Relaxed structures: PdSnF6

Biaxial strain was applied to PdSnF6 in the (0001) plane. Positive strain is tensile. The atoms and the rest of the lattice relaxed, so that the only stress is the imposed one.

PdSnF6 (R-3), relaxed in mBEEF (VASP):
{"group": "R-3", "cell": {"a": 5.481, "c": 14.423}, "sites": [["F", "18f", 0.013, 0.401, 0.2462], ["Pd", "3a", 0, 0, 0], ["Sn", "3b", 0, 0, 0.5]]}

PdSnF6 (R-3), -0.75% biaxial strain in the (0001) plane, relaxed in r2SCAN (our DFT code) (doubtful: two programs disagree under PBEsol):
{"group": "R-3", "cell": {"a": 5.235, "c": 14.644}, "sites": [["F", "18f", 0.013, 0.6405, 0.2454], ["Pd", "3a", 0, 0, 0], ["Sn", "3b", 0, 0, 0.5]]}

PdSnF6 (R-3), -0.75% biaxial strain in the (0001) plane, relaxed in PBEsol (our DFT code) (doubtful: two programs disagree under PBEsol):
{"group": "R-3", "cell": {"a": 5.518, "c": 14.343}, "sites": [["F", "18f", 0.0091, 0.4105, 0.2469], ["Pd", "3a", 0, 0, 0], ["Sn", "3b", 0, 0, 0.5]]}

PdSnF6 (R-3), -0.75% biaxial strain in the (0001) plane, relaxed in mBEEF (VASP):
{"group": "R-3", "cell": {"a": 5.44, "c": 14.473}, "sites": [["F", "18f", 0.013, 0.3955, 0.2461], ["Pd", "3a", 0, 0, 0], ["Sn", "3b", 0, 0, 0.5]]}

PdSnF6 (R-3), +0.75% biaxial strain in the (0001) plane, relaxed in r2SCAN (our DFT code) (doubtful: two programs disagree under PBEsol):
{"group": "R-3", "cell": {"a": 5.314, "c": 14.512}, "sites": [["F", "18f", 0.0134, 0.3808, 0.2457], ["Pd", "3a", 0, 0, 0], ["Sn", "3b", 0, 0, 0.5]]}

PdSnF6 (R-3), +0.75% biaxial strain in the (0001) plane, relaxed in PBEsol (our DFT code) (doubtful: two programs disagree under PBEsol):
{"group": "R-3", "cell": {"a": 5.602, "c": 14.242}, "sites": [["F", "18f", 0.0093, 0.4232, 0.2472], ["Pd", "3a", 0, 0, 0], ["Sn", "3b", 0, 0, 0.5]]}

PdSnF6 (R-3), +0.75% biaxial strain in the (0001) plane, relaxed in mBEEF (VASP):
{"group": "R-3", "cell": {"a": 5.522, "c": 14.369}, "sites": [["F", "18f", 0.0131, 0.4064, 0.2464], ["Pd", "3a", 0, 0, 0], ["Sn", "3b", 0, 0, 0.5]]}

PdSnF6 (R-3), +1.5% biaxial strain in the (0001) plane, relaxed in r2SCAN (our DFT code) (doubtful: two programs disagree under PBEsol):
{"group": "R-3", "cell": {"a": 5.354, "c": 14.448}, "sites": [["F", "18f", 0.0136, 0.3852, 0.2459], ["Pd", "3a", 0, 0, 0], ["Sn", "3b", 0, 0, 0.5]]}

PdSnF6 (R-3), +1.5% biaxial strain in the (0001) plane, relaxed in PBEsol (our DFT code) (doubtful: two programs disagree under PBEsol):
{"group": "R-3", "cell": {"a": 5.643, "c": 14.194}, "sites": [["F", "18f", 0.0095, 0.5792, 0.2474], ["Pd", "3a", 0, 0, 0], ["Sn", "3b", 0, 0, 0.5]]}

PdSnF6 (R-3), +1.5% biaxial strain in the (0001) plane, relaxed in mBEEF (VASP):
{"group": "R-3", "cell": {"a": 5.563, "c": 14.319}, "sites": [["F", "18f", 0.0131, 0.4122, 0.2466], ["Pd", "3a", 0, 0, 0], ["Sn", "3b", 0, 0, 0.5]]}

PdSnF6 (R-3), +1.5% biaxial strain in the (0001) plane, other dimensions held, relaxed in r2SCAN (our DFT code) (doubtful: two programs disagree under PBEsol):
{"group": "R-3", "cell": {"a": 5.354, "c": 14.573}, "sites": [["F", "18f", 0.0126, 0.3878, 0.2455], ["Pd", "3a", 0, 0, 0], ["Sn", "3b", 0, 0, 0.5]]}

PdSnF6 (R-3), +1.5% biaxial strain in the (0001) plane, other dimensions held, relaxed in PBEsol (our DFT code) (doubtful: two programs disagree under PBEsol):
{"group": "R-3", "cell": {"a": 5.643, "c": 14.291}, "sites": [["F", "18f", 0.0088, 0.5752, 0.2472], ["Pd", "3a", 0, 0, 0], ["Sn", "3b", 0, 0, 0.5]]}

PdSnF6 (R-3), +1.5% biaxial strain in the (0001) plane, other dimensions held, relaxed in mBEEF (VASP):
{"group": "R-3", "cell": {"a": 5.563, "c": 14.422}, "sites": [["F", "18f", 0.0124, 0.4149, 0.2463], ["Pd", "3a", 0, 0, 0], ["Sn", "3b", 0, 0, 0.5]]}
